Relaxed structures: R-3m Ti5Al2C3(0001) on F-43m CdTe(110)

11 cells of Ti5Al2C3(0001) on 3 of CdTe(110), with [41-50] along [1-1-2]; the film is strained by +3.9% and −2.6% in the plane and −0.2% along its normal. The learned potential PET-MAD placed the film on the substrate, for up to three pairs of terminations. DFT then relaxed up to 6 Å on each side of the interface, with the rest of the substrate held and the rest of the film rigid, and the same atoms of each slab alone.

The interface (22 Al, 33 C, 30 Cd, 30 Te and 55 Ti atoms), relaxed in r2SCAN+rVV10:
170
Lattice="4.6152 6.5269 0 -9.2304 6.5269 0 0 0 50.4" pbc="T T F"
Te -4.618 5.041 6.591
Te -0.002 5.041 6.591
Te -4.618 11.568 6.591
Cd -2.311 3.733 7.397
Cd 2.304 3.733 7.397
Cd -2.311 10.26 7.397
Cd -4.616 6.459 9.011
Cd -0.001 6.459 9.011
Cd -4.616 12.986 9.011
Te -6.926 8.105 9.139
Te -2.31 8.105 9.139
Te 2.305 8.106 9.139
Cd -2.308 3.264 11.401
Cd 2.308 3.264 11.401
Te -4.615 4.895 11.401
Te 0 4.895 11.401
Cd -2.308 9.79 11.401
Te -4.615 11.422 11.401
Cd 0 0 13.709
Te -2.308 1.632 13.709
Cd -4.615 6.527 13.709
Cd 0 6.527 13.709
Te -6.923 8.159 13.709
Te -2.308 8.159 13.709
Cd -2.308 3.264 16.016
Cd 2.308 3.264 16.016
Te -4.615 4.895 16.016
Te 0 4.895 16.016
Cd -2.308 9.79 16.016
Te -4.615 11.422 16.016
Cd 0 0 18.324
Te -2.308 1.632 18.324
Cd -4.615 6.527 18.324
Cd 0 6.527 18.324
Te -6.923 8.159 18.324
Te -2.308 8.159 18.324
Cd -2.308 3.264 20.632
Cd 2.308 3.263 20.632
Te -4.615 4.895 20.632
Te 0 4.895 20.632
Cd -2.308 9.79 20.632
Te -4.615 11.422 20.632
Cd 0 0 22.939
Te -2.308 1.632 22.939
Cd -4.615 6.527 22.939
Cd 0 6.527 22.939
Te -6.923 8.159 22.939
Te -2.308 8.159 22.939
Cd -2.21 3.403 25.111
Te -4.623 4.847 25.169
Te 0.156 4.915 25.153
Cd -6.852 9.664 25.332
Cd -2.345 9.766 25.257
Te -4.639 11.432 25.301
Cd -5.416 5.425 27.778
Cd 3.358 5.753 27.753
Cd 0.169 5.896 27.789
Te -7.216 8.049 27.781
Te -1.705 2.829 27.897
Te -2.268 8.479 27.854
Ti -0.212 1.272 29.976
Ti -4.024 8.377 30.037
Ti -3.175 2.437 30.093
Ti -0.657 4.268 30.083
Ti -3.608 5.4 30.079
Ti 1.854 6.006 30.127
Ti -6.502 6.59 30.081
Ti -1.057 7.173 30.077
Ti -6.915 9.611 30.055
Ti -1.491 10.187 30.06
Ti -4.437 11.362 30.091
C 0.485 2.859 31.051
C -2.468 4.042 31.119
C 3.014 4.659 31.138
C -8.327 6.421 31.081
C -2.888 7.011 31.081
C 2.587 7.617 31.095
C -5.833 8.211 31.1
C -0.393 8.79 31.091
C -3.298 9.97 31.086
C -5.377 5.232 31.157
C 0.059 5.826 31.172
Ti -1.334 2.662 32.403
Ti -4.289 3.847 32.419
Ti 1.172 4.441 32.425
Ti -1.763 5.632 32.423
Ti 3.706 6.242 32.412
Ti -4.703 6.82 32.413
Ti 0.748 7.411 32.428
Ti -7.637 8.011 32.397
Ti -2.191 8.598 32.403
Ti -5.12 9.786 32.413
Ti -2.599 11.566 32.417
C -0.224 1.285 33.69
C -3.164 2.467 33.699
C -0.65 4.245 33.697
C -3.587 5.435 33.701
C 1.872 6.03 33.702
C -6.524 6.624 33.694
C -1.072 7.215 33.699
C -4.004 8.402 33.694
C -6.941 9.588 33.693
C -1.49 10.179 33.695
C -4.422 11.37 33.698
Ti 0.48 2.877 34.765
Ti -2.457 4.064 34.765
Ti 2.997 4.657 34.765
Ti -5.394 5.25 34.765
Ti 0.06 5.844 34.765
Ti -8.331 6.437 34.765
Ti -2.877 7.03 34.765
Ti 2.577 7.624 34.765
Ti -5.814 8.217 34.765
Ti -0.36 8.81 34.765
Ti -3.296 9.997 34.765
Al -1.327 2.687 37.048
Al -4.264 3.874 37.048
Al 1.19 4.467 37.048
Al -1.746 5.654 37.048
Al 3.708 6.247 37.048
Al -4.683 6.841 37.048
Al 0.771 7.434 37.048
Al -7.62 8.027 37.048
Al -2.166 8.621 37.048
Al -5.103 9.807 37.048
Al -2.586 11.587 37.048
Ti 0.477 2.874 39.294
Ti -2.46 4.061 39.294
Ti 2.995 4.654 39.294
Ti -5.397 5.248 39.294
Ti 0.058 5.841 39.294
Ti -8.334 6.434 39.294
Ti -2.879 7.028 39.294
Ti 2.575 7.621 39.294
Ti -5.816 8.214 39.294
Ti -0.362 8.808 39.294
Ti -3.299 9.995 39.294
C -0.222 1.287 40.434
C -3.159 2.473 40.434
C -0.642 4.253 40.434
C -3.579 5.44 40.434
C 1.876 6.033 40.434
C -6.516 6.627 40.434
C -1.061 7.22 40.434
C -3.998 8.407 40.434
C -6.935 9.594 40.434
C -1.481 10.187 40.434
C -4.418 11.374 40.434
Ti -1.345 2.667 41.586
Ti -4.282 3.853 41.586
Ti 1.173 4.447 41.586
Ti -1.764 5.633 41.586
Ti 3.69 6.227 41.586
Ti -4.701 6.82 41.586
Ti 0.753 7.414 41.586
Ti -7.638 8.007 41.586
Ti -2.184 8.6 41.586
Ti -5.121 9.787 41.586
Ti -2.603 11.567 41.586
Al 0.454 2.845 43.812
Al -2.483 4.032 43.812
Al 2.972 4.625 43.812
Al -5.42 5.218 43.812
Al 0.035 5.812 43.812
Al -8.357 6.405 43.812
Al -2.902 6.999 43.812
Al 2.552 7.592 43.812
Al -5.839 8.185 43.812
Al -0.385 8.779 43.812
Al -3.322 9.965 43.812

The strained slab of R-3m Ti5Al2C3(0001) alone (22 Al, 33 C and 55 Ti atoms), relaxed in r2SCAN+rVV10:
110
Lattice="4.6152 6.5269 0 -9.2304 6.5269 0 0 0 26.88" pbc="T T F"
Ti -0.233 1.26 6.572
Ti -3.17 2.446 6.572
Ti -0.653 4.226 6.571
Ti -3.59 5.413 6.571
Ti 1.865 6.006 6.571
Ti -6.526 6.599 6.571
Ti -1.072 7.193 6.571
Ti -4.009 8.38 6.572
Ti -6.946 9.567 6.571
Ti -1.492 10.16 6.571
Ti -4.429 11.347 6.571
C 0.477 2.859 7.589
C -2.46 4.046 7.589
C 2.994 4.639 7.589
C -5.397 5.232 7.589
C 0.057 5.826 7.589
C -8.334 6.419 7.589
C -2.88 7.012 7.589
C 2.575 7.606 7.589
C -5.817 8.199 7.589
C -0.362 8.792 7.589
C -3.299 9.979 7.589
Ti -1.346 2.662 8.918
Ti -4.283 3.848 8.918
Ti 1.171 4.442 8.918
Ti -1.766 5.628 8.918
Ti 3.689 6.222 8.918
Ti -4.703 6.815 8.918
Ti 0.751 7.408 8.918
Ti -7.64 8.002 8.918
Ti -2.185 8.595 8.918
Ti -5.122 9.782 8.918
Ti -2.605 11.562 8.918
C -0.23 1.278 10.194
C -3.167 2.464 10.194
C -0.65 4.244 10.194
C -3.587 5.431 10.194
C 1.867 6.024 10.194
C -6.524 6.618 10.194
C -1.07 7.211 10.194
C -4.007 8.398 10.194
C -6.943 9.585 10.194
C -1.489 10.178 10.194
C -4.426 11.365 10.194
Ti 0.479 2.872 11.262
Ti -2.458 4.059 11.262
Ti 2.996 4.652 11.262
Ti -5.395 5.246 11.262
Ti 0.059 5.839 11.262
Ti -8.332 6.432 11.262
Ti -2.878 7.026 11.262
Ti 2.576 7.619 11.262
Ti -5.815 8.212 11.262
Ti -0.361 8.806 11.262
Ti -3.298 9.993 11.262
Al -1.328 2.683 13.544
Al -4.265 3.869 13.544
Al 1.189 4.463 13.544
Al -1.748 5.649 13.544
Al 3.707 6.243 13.544
Al -4.684 6.836 13.544
Al 0.77 7.429 13.544
Al -7.622 8.023 13.544
Al -2.167 8.616 13.544
Al -5.104 9.803 13.544
Al -2.587 11.583 13.544
Ti 0.476 2.87 15.791
Ti -2.461 4.056 15.791
Ti 2.993 4.65 15.791
Ti -5.398 5.243 15.791
Ti 0.056 5.837 15.791
Ti -8.335 6.43 15.791
Ti -2.88 7.023 15.791
Ti 2.574 7.617 15.791
Ti -5.817 8.21 15.791
Ti -0.363 8.803 15.791
Ti -3.3 9.99 15.791
C -0.223 1.282 16.93
C -3.16 2.469 16.93
C -0.643 4.249 16.93
C -3.58 5.436 16.93
C 1.875 6.029 16.93
C -6.517 6.622 16.93
C -1.062 7.216 16.93
C -3.999 8.402 16.93
C -6.936 9.589 16.93
C -1.482 10.182 16.93
C -4.419 11.369 16.93
Ti -1.346 2.662 18.083
Ti -4.283 3.849 18.083
Ti 1.172 4.442 18.083
Ti -1.765 5.629 18.083
Ti 3.689 6.222 18.083
Ti -4.702 6.816 18.083
Ti 0.752 7.409 18.083
Ti -7.639 8.002 18.083
Ti -2.185 8.596 18.083
Ti -5.122 9.782 18.083
Ti -2.605 11.562 18.083
Al 0.453 2.841 20.309
Al -2.484 4.027 20.309
Al 2.97 4.621 20.309
Al -5.421 5.214 20.309
Al 0.034 5.807 20.309
Al -8.358 6.401 20.309
Al -2.903 6.994 20.309
Al 2.551 7.587 20.309
Al -5.84 8.181 20.309
Al -0.386 8.774 20.309
Al -3.323 9.961 20.309

The interface (22 Al, 33 C, 30 Cd, 30 Te and 55 Ti atoms), relaxed in r2SCAN+rVV10:
170
Lattice="4.6152 6.5269 0 -9.2304 6.5269 0 0 0 50.4" pbc="T T F"
Te -4.618 5.041 6.605
Te -0.002 5.041 6.605
Te -4.618 11.568 6.605
Cd -2.311 3.733 7.412
Cd 2.304 3.733 7.412
Cd -2.311 10.26 7.412
Cd -4.616 6.459 9.026
Cd -0.001 6.459 9.026
Cd -4.616 12.986 9.026
Te -6.926 8.105 9.154
Te -2.31 8.105 9.154
Te 2.305 8.106 9.154
Cd -2.308 3.264 11.416
Cd 2.308 3.264 11.416
Te -4.615 4.895 11.416
Te 0 4.895 11.416
Cd -2.308 9.79 11.416
Te -4.615 11.422 11.416
Cd 0 0 13.724
Te -2.308 1.632 13.724
Cd -4.615 6.527 13.724
Cd 0 6.527 13.724
Te -6.923 8.159 13.724
Te -2.308 8.159 13.724
Cd -2.308 3.264 16.031
Cd 2.308 3.264 16.031
Te -4.615 4.895 16.031
Te 0 4.895 16.031
Cd -2.308 9.79 16.031
Te -4.615 11.422 16.031
Cd 0 0 18.339
Te -2.308 1.632 18.339
Cd -4.615 6.527 18.339
Cd 0 6.527 18.339
Te -6.923 8.159 18.339
Te -2.308 8.159 18.339
Cd -2.308 3.264 20.647
Cd 2.308 3.263 20.647
Te -4.615 4.895 20.647
Te 0 4.895 20.647
Cd -2.308 9.79 20.647
Te -4.615 11.422 20.647
Cd 0 0 22.954
Te -2.308 1.632 22.954
Cd -4.615 6.527 22.954
Cd 0 6.527 22.954
Te -6.923 8.159 22.954
Te -2.308 8.159 22.954
Cd -2.394 3.276 25.244
Te -0.073 4.861 25.175
Te -4.6 11.315 25.197
Cd 2.25 3.262 25.26
Te -4.619 4.983 25.3
Cd -2.233 9.775 25.292
Te 2.322 7.968 27.342
Cd -0.035 6.095 27.652
Cd -4.938 12.414 27.734
Cd -4.033 5.595 27.979
Te -7.527 8.901 28.049
Te -2.198 9.322 28.224
Al -2.178 1.985 29.986
Al 0.404 3.892 29.993
Al -2.344 4.847 29.972
Al -3.157 7.465 30.007
Al -0.142 9.759 30.001
Al -3.562 10.986 29.979
Al 3.013 5.449 30.109
Al -5.596 6.045 30.107
Al -0.082 6.74 30.134
Al -8.456 7.183 30.077
Al -5.778 9.065 30.097
Ti -1.348 3.543 32.221
Ti 1.163 5.315 32.244
Ti 3.66 7.116 32.246
Ti 0.718 8.296 32.228
Ti -2.202 9.463 32.232
Ti 1.572 2.353 32.273
Ti -4.319 4.733 32.266
Ti -7.27 5.902 32.252
Ti -1.819 6.491 32.261
Ti -4.745 7.685 32.263
Ti -5.137 10.648 32.266
C -0.246 2.174 33.322
C -3.174 3.355 33.312
C 2.274 3.945 33.336
C -6.131 4.527 33.328
C -0.661 5.131 33.324
C -3.617 6.315 33.346
C 1.853 6.918 33.315
C -6.549 7.5 33.337
C -1.09 8.101 33.314
C -4.009 9.278 33.328
C -4.452 12.254 33.339
Ti -2.068 1.975 34.602
Ti 0.451 3.75 34.611
Ti -2.486 4.931 34.612
Ti 2.97 5.534 34.61
Ti -5.433 6.12 34.615
Ti 0.031 6.716 34.605
Ti -8.365 7.309 34.616
Ti -2.909 7.902 34.612
Ti -5.842 9.088 34.617
Ti -0.39 9.681 34.61
Ti -3.324 10.865 34.611
C 1.564 2.364 35.902
C -1.373 3.551 35.902
C -4.31 4.738 35.902
C 1.144 5.331 35.902
C -7.247 5.925 35.902
C -1.793 6.518 35.902
C 3.662 7.111 35.902
C -4.73 7.705 35.902
C 0.725 8.298 35.902
C -2.212 9.485 35.902
C -5.149 10.671 35.902
Ti -0.247 2.173 36.973
Ti -3.184 3.36 36.973
Ti 2.27 3.953 36.973
Ti -6.121 4.547 36.973
Ti -0.667 5.14 36.973
Ti -3.604 6.327 36.973
Ti 1.851 6.92 36.973
Ti -6.541 7.514 36.973
Ti -1.086 8.107 36.973
Ti -4.023 9.294 36.973
Ti -4.443 12.26 36.973
Al -2.054 1.984 39.255
Al 0.464 3.764 39.255
Al -2.473 4.95 39.255
Al 2.981 5.544 39.255
Al -5.41 6.137 39.255
Al 0.044 6.73 39.255
Al -8.347 7.324 39.255
Al -2.893 7.917 39.255
Al -5.83 9.104 39.255
Al -0.375 9.697 39.255
Al -3.312 10.884 39.255
Ti -0.253 2.166 41.51
Ti -3.19 3.353 41.51
Ti 2.264 3.946 41.51
Ti -6.127 4.539 41.51
Ti -0.673 5.133 41.51
Ti -3.61 6.319 41.51
Ti 1.845 6.913 41.51
Ti -6.547 7.506 41.51
Ti -1.092 8.099 41.51
Ti -4.029 9.286 41.51
Ti -4.449 12.253 41.51
C 1.56 2.357 42.653
C -1.377 3.544 42.653
C -4.314 4.731 42.653
C 1.14 5.324 42.653
C -7.251 5.917 42.653
C -1.797 6.511 42.653
C 3.658 7.104 42.653
C -4.734 7.697 42.653
C 0.721 8.291 42.653
C -2.216 9.477 42.653
C -5.153 10.664 42.653
Ti -2.079 1.957 43.785
Ti 0.438 3.737 43.785
Ti -2.499 4.923 43.785
Ti 2.955 5.517 43.785
Ti -5.436 6.11 43.785
Ti 0.018 6.703 43.785
Ti -8.373 7.297 43.785
Ti -2.919 7.89 43.785
Ti -5.856 9.077 43.785
Ti -0.401 9.67 43.785
Ti -3.338 10.857 43.785

The strained slab of R-3m Ti5Al2C3(0001) alone (22 Al, 33 C and 55 Ti atoms), relaxed in r2SCAN+rVV10:
110
Lattice="4.6152 6.5269 0 -9.2304 6.5269 0 0 0 26.88" pbc="T T F"
Al -2.094 1.947 6.558
Al 0.424 3.727 6.558
Al -2.514 4.914 6.558
Al 2.941 5.507 6.558
Al -5.45 6.101 6.558
Al 0.004 6.694 6.558
Al -8.388 7.287 6.558
Al -2.933 7.88 6.558
Al -5.87 9.068 6.558
Al -0.416 9.661 6.558
Al -3.353 10.847 6.557
Ti 1.568 2.36 8.784
Ti -1.369 3.547 8.784
Ti -4.306 4.733 8.784
Ti 1.148 5.327 8.784
Ti -7.243 5.92 8.784
Ti -1.789 6.513 8.784
Ti 3.666 7.107 8.784
Ti -4.726 7.7 8.784
Ti 0.729 8.293 8.784
Ti -2.208 9.48 8.784
Ti -5.145 10.667 8.784
C -0.246 2.174 9.871
C -3.183 3.361 9.871
C 2.272 3.954 9.871
C -6.12 4.548 9.872
C -0.665 5.141 9.871
C -3.602 6.328 9.871
C 1.852 6.921 9.871
C -6.539 7.514 9.871
C -1.085 8.108 9.871
C -4.022 9.295 9.872
C -4.442 12.261 9.871
Ti -2.066 1.977 11.15
Ti 0.451 3.757 11.15
Ti -2.485 4.944 11.15
Ti 2.969 5.537 11.15
Ti -5.423 6.131 11.15
Ti 0.032 6.724 11.15
Ti -8.359 7.317 11.15
Ti -2.905 7.911 11.15
Ti -5.842 9.097 11.15
Ti -0.388 9.691 11.15
Ti -3.325 10.877 11.15
C 1.567 2.372 12.444
C -1.37 3.559 12.444
C -4.307 4.746 12.444
C 1.147 5.339 12.444
C -7.244 5.933 12.444
C -1.79 6.526 12.444
C 3.665 7.119 12.444
C -4.727 7.713 12.444
C 0.728 8.306 12.444
C -2.209 9.493 12.444
C -5.146 10.679 12.444
Ti -0.244 2.181 13.515
Ti -3.181 3.368 13.515
Ti 2.273 3.961 13.515
Ti -6.118 4.555 13.515
Ti -0.664 5.148 13.515
Ti -3.601 6.335 13.515
Ti 1.854 6.928 13.515
Ti -6.538 7.522 13.515
Ti -1.083 8.115 13.515
Ti -4.02 9.302 13.515
Ti -4.44 12.268 13.515
Al -2.051 1.992 15.797
Al 0.467 3.772 15.797
Al -2.47 4.958 15.797
Al 2.984 5.552 15.797
Al -5.407 6.145 15.797
Al 0.047 6.738 15.797
Al -8.344 7.332 15.797
Al -2.89 7.925 15.797
Al -5.827 9.112 15.797
Al -0.372 9.705 15.797
Al -3.309 10.892 15.797
Ti -0.25 2.174 18.052
Ti -3.187 3.361 18.052
Ti 2.267 3.954 18.052
Ti -6.124 4.547 18.052
Ti -0.67 5.141 18.052
Ti -3.607 6.327 18.052
Ti 1.848 6.921 18.052
Ti -6.544 7.514 18.052
Ti -1.089 8.107 18.052
Ti -4.026 9.294 18.052
Ti -4.446 12.261 18.052
C 1.563 2.365 19.194
C -1.374 3.552 19.194
C -4.311 4.739 19.194
C 1.143 5.332 19.194
C -7.248 5.925 19.194
C -1.794 6.519 19.194
C 3.661 7.112 19.194
C -4.731 7.705 19.194
C 0.724 8.299 19.194
C -2.213 9.485 19.194
C -5.15 10.672 19.194
Ti -2.077 1.965 20.327
Ti 0.441 3.745 20.327
Ti -2.496 4.931 20.327
Ti 2.958 5.525 20.327
Ti -5.433 6.118 20.327
Ti 0.021 6.711 20.327
Ti -8.37 7.305 20.327
Ti -2.916 7.898 20.327
Ti -5.853 9.085 20.327
Ti -0.398 9.678 20.327
Ti -3.335 10.865 20.327

The interface (22 Al, 33 C, 30 Cd, 30 Te and 55 Ti atoms), relaxed in r2SCAN+rVV10:
170
Lattice="4.6152 6.5269 0 -9.2304 6.5269 0 0 0 50.4" pbc="T T F"
Te -4.618 5.041 6.638
Te -0.002 5.041 6.638
Te -4.618 11.568 6.638
Cd -2.311 3.733 7.444
Cd 2.304 3.733 7.444
Cd -2.311 10.26 7.444
Cd -4.616 6.459 9.058
Cd -0.001 6.459 9.058
Cd -4.616 12.986 9.058
Te -6.926 8.105 9.187
Te -2.31 8.105 9.187
Te 2.305 8.106 9.187
Cd -2.308 3.264 11.449
Cd 2.308 3.264 11.449
Te -4.615 4.895 11.449
Te 0 4.895 11.449
Cd -2.308 9.79 11.449
Te -4.615 11.422 11.449
Cd 0 0 13.756
Te -2.308 1.632 13.756
Cd -4.615 6.527 13.756
Cd 0 6.527 13.756
Te -6.923 8.159 13.756
Te -2.308 8.159 13.756
Cd -2.308 3.264 16.064
Cd 2.308 3.264 16.064
Te -4.615 4.895 16.064
Te 0 4.895 16.064
Cd -2.308 9.79 16.064
Te -4.615 11.422 16.064
Cd 0 0 18.372
Te -2.308 1.632 18.372
Cd -4.615 6.527 18.372
Cd 0 6.527 18.372
Te -6.923 8.159 18.372
Te -2.308 8.159 18.372
Cd -2.308 3.264 20.679
Cd 2.308 3.263 20.679
Te -4.615 4.895 20.679
Te 0 4.895 20.679
Cd -2.308 9.79 20.679
Te -4.615 11.422 20.679
Cd 0 0 22.987
Te -2.308 1.632 22.987
Cd -4.615 6.527 22.987
Cd 0 6.527 22.987
Te -6.923 8.159 22.987
Te -2.308 8.159 22.987
Cd 2.276 3.317 25.231
Te -0.081 4.876 25.213
Te -4.603 11.367 25.231
Te -4.652 4.84 25.307
Cd -2.359 3.185 25.366
Cd -2.32 9.679 25.368
Te -7.045 8.144 27.459
Cd 0.521 5.62 27.791
Cd -4.301 12.364 27.809
Cd -5.097 5.959 27.857
Te -2.485 8.229 27.963
Te -1.87 2.159 28.081
Al -0.94 3.9 30.043
Al -7.254 9.072 30.044
Al -0.488 0.681 30.13
Al -4.045 4.974 30.104
Al 1.529 5.509 30.134
Al -1.301 6.701 30.056
Al -4.313 8.013 30.113
Al 0.97 8.554 30.112
Al -1.793 9.853 30.063
Al -4.807 10.954 30.069
Al -6.909 6.098 30.151
Ti -2.178 5.142 32.231
Ti -8.028 7.505 32.248
Ti -5.518 9.297 32.231
Ti -1.757 2.176 32.287
Ti -4.687 3.372 32.268
Ti 0.764 3.929 32.251
Ti 3.282 5.743 32.288
Ti -5.094 6.343 32.302
Ti 0.358 6.926 32.271
Ti -2.562 8.11 32.294
Ti -2.997 11.064 32.281
C 0.066 2.359 33.406
C -2.868 3.561 33.413
C 2.584 4.141 33.405
C -5.799 4.749 33.433
C -0.35 5.328 33.401
C -3.279 6.521 33.417
C 2.16 7.117 33.427
C -6.223 7.721 33.416
C -0.763 8.305 33.423
C -3.707 9.487 33.416
C -4.121 12.452 33.428
Ti -1.057 3.748 34.549
Ti 1.454 5.519 34.549
Ti -7.347 9.084 34.547
Ti -0.633 0.779 34.557
Ti -3.986 4.935 34.558
Ti -6.929 6.127 34.563
Ti -1.468 6.705 34.55
Ti -4.409 7.906 34.559
Ti 1.043 8.498 34.559
Ti -1.89 9.681 34.566
Ti -4.835 10.861 34.551
Al -1.791 2.125 36.814
Al 0.726 3.905 36.814
Al -2.211 5.092 36.814
Al 3.243 5.685 36.814
Al -5.148 6.278 36.814
Al 0.307 6.872 36.814
Al -8.085 7.465 36.814
Al -2.63 8.058 36.814
Al -5.567 9.245 36.814
Al -0.113 9.839 36.814
Al -3.05 11.025 36.814
Ti -0.664 0.746 39.097
Ti -1.083 3.713 39.097
Ti -4.02 4.9 39.097
Ti 1.434 5.493 39.097
Ti -6.957 6.087 39.097
Ti -1.503 6.68 39.097
Ti -4.44 7.867 39.097
Ti 1.014 8.46 39.097
Ti -7.377 9.053 39.097
Ti -1.923 9.647 39.097
Ti -4.859 10.834 39.097
C 0.045 2.337 40.164
C -2.892 3.524 40.164
C 2.562 4.117 40.164
C -5.829 4.71 40.164
C -0.375 5.304 40.164
C -3.312 6.491 40.164
C 2.143 7.084 40.164
C -6.248 7.677 40.164
C -0.794 8.271 40.164
C -3.731 9.457 40.164
C -4.151 12.424 40.164
Ti -1.775 2.144 41.439
Ti 0.742 3.924 41.439
Ti -2.195 5.111 41.439
Ti 3.26 5.704 41.439
Ti -5.131 6.297 41.439
Ti 0.323 6.891 41.439
Ti -8.069 7.484 41.439
Ti -2.614 8.077 41.439
Ti -5.551 9.264 41.439
Ti -0.097 9.857 41.439
Ti -3.034 11.044 41.439
C -0.654 0.76 42.763
C -1.073 3.727 42.763
C -4.01 4.914 42.763
C 1.444 5.507 42.763
C -6.947 6.1 42.763
C -1.493 6.694 42.763
C -4.43 7.88 42.763
C 1.025 8.474 42.763
C -7.367 9.067 42.763
C -1.912 9.661 42.763
C -4.849 10.847 42.763
Ti 0.059 2.357 43.785
Ti -2.877 3.543 43.785
Ti 2.577 4.137 43.785
Ti -5.814 4.73 43.785
Ti -0.36 5.323 43.785
Ti -3.297 6.51 43.785
Ti 2.157 7.103 43.785
Ti -6.234 7.697 43.785
Ti -0.78 8.29 43.785
Ti -3.717 9.477 43.785
Ti -4.136 12.444 43.785

The strained slab of R-3m Ti5Al2C3(0001) alone (22 Al, 33 C and 55 Ti atoms), relaxed in r2SCAN+rVV10:
110
Lattice="4.6152 6.5269 0 -9.2304 6.5269 0 0 0 26.88" pbc="T T F"
Al -0.587 0.816 6.569
Al -1.008 3.783 6.569
Al -3.944 4.97 6.569
Al 1.51 5.563 6.569
Al -6.881 6.156 6.568
Al -1.427 6.75 6.569
Al -4.364 7.937 6.569
Al 1.09 8.53 6.569
Al -7.301 9.123 6.569
Al -1.846 9.717 6.569
Al -4.783 10.903 6.569
Ti -1.733 2.178 8.783
Ti -4.67 3.365 8.783
Ti 0.785 3.959 8.783
Ti -2.152 5.145 8.783
Ti 3.302 5.739 8.783
Ti -5.089 6.332 8.783
Ti 0.365 6.925 8.783
Ti -8.026 7.519 8.783
Ti -2.572 8.112 8.783
Ti -5.509 9.299 8.783
Ti -2.991 11.079 8.783
C 0.084 2.374 9.94
C -2.853 3.561 9.941
C 2.602 4.154 9.94
C -5.79 4.747 9.941
C -0.335 5.341 9.94
C -3.272 6.527 9.94
C 2.182 7.121 9.94
C -6.209 7.714 9.941
C -0.755 8.307 9.941
C -3.692 9.494 9.94
C -4.111 12.461 9.94
Ti -0.619 0.785 11.071
Ti -1.039 3.752 11.071
Ti -3.976 4.939 11.071
Ti 1.479 5.532 11.071
Ti -6.913 6.126 11.071
Ti -1.459 6.719 11.071
Ti -4.395 7.906 11.071
Ti 1.059 8.499 11.071
Ti -7.332 9.092 11.071
Ti -1.878 9.686 11.071
Ti -4.815 10.872 11.071
Al -1.768 2.144 13.336
Al -4.705 3.331 13.336
Al 0.75 3.924 13.336
Al -2.187 5.111 13.336
Al 3.267 5.704 13.336
Al -5.124 6.298 13.336
Al 0.33 6.891 13.336
Al -8.061 7.484 13.336
Al -2.607 8.078 13.336
Al -5.544 9.264 13.336
Al -3.026 11.044 13.336
Ti -0.64 0.766 15.619
Ti -1.06 3.732 15.619
Ti -3.997 4.919 15.619
Ti 1.458 5.513 15.619
Ti -6.934 6.106 15.619
Ti -1.479 6.699 15.619
Ti -4.416 7.886 15.619
Ti 1.038 8.479 15.619
Ti -7.353 9.073 15.619
Ti -1.899 9.666 15.619
Ti -4.836 10.853 15.619
C 0.069 2.356 16.686
C -2.868 3.543 16.686
C 2.586 4.136 16.686
C -5.805 4.73 16.686
C -0.351 5.323 16.686
C -3.288 6.51 16.686
C 2.166 7.103 16.686
C -6.225 7.696 16.686
C -0.77 8.29 16.686
C -3.707 9.476 16.686
C -4.127 12.443 16.686
Ti -1.751 2.163 17.961
Ti -4.688 3.35 17.961
Ti 0.766 3.943 17.961
Ti -2.171 5.13 17.961
Ti 3.283 5.723 17.961
Ti -5.108 6.317 17.961
Ti 0.346 6.91 17.961
Ti -8.045 7.503 17.961
Ti -2.59 8.097 17.961
Ti -5.527 9.283 17.961
Ti -3.01 11.063 17.961
C -0.63 0.779 19.285
C -1.049 3.746 19.285
C -3.986 4.933 19.285
C 1.468 5.526 19.285
C -6.923 6.12 19.285
C -1.469 6.713 19.285
C -4.406 7.9 19.285
C 1.048 8.493 19.285
C -7.343 9.086 19.285
C -1.889 9.68 19.285
C -4.826 10.866 19.285
Ti 0.083 2.376 20.307
Ti -2.854 3.562 20.307
Ti 2.601 4.156 20.307
Ti -5.791 4.749 20.307
Ti -0.336 5.342 20.307
Ti -3.273 6.529 20.307
Ti 2.181 7.123 20.307
Ti -6.21 7.716 20.307
Ti -0.756 8.309 20.307
Ti -3.693 9.496 20.307
Ti -4.112 12.463 20.307
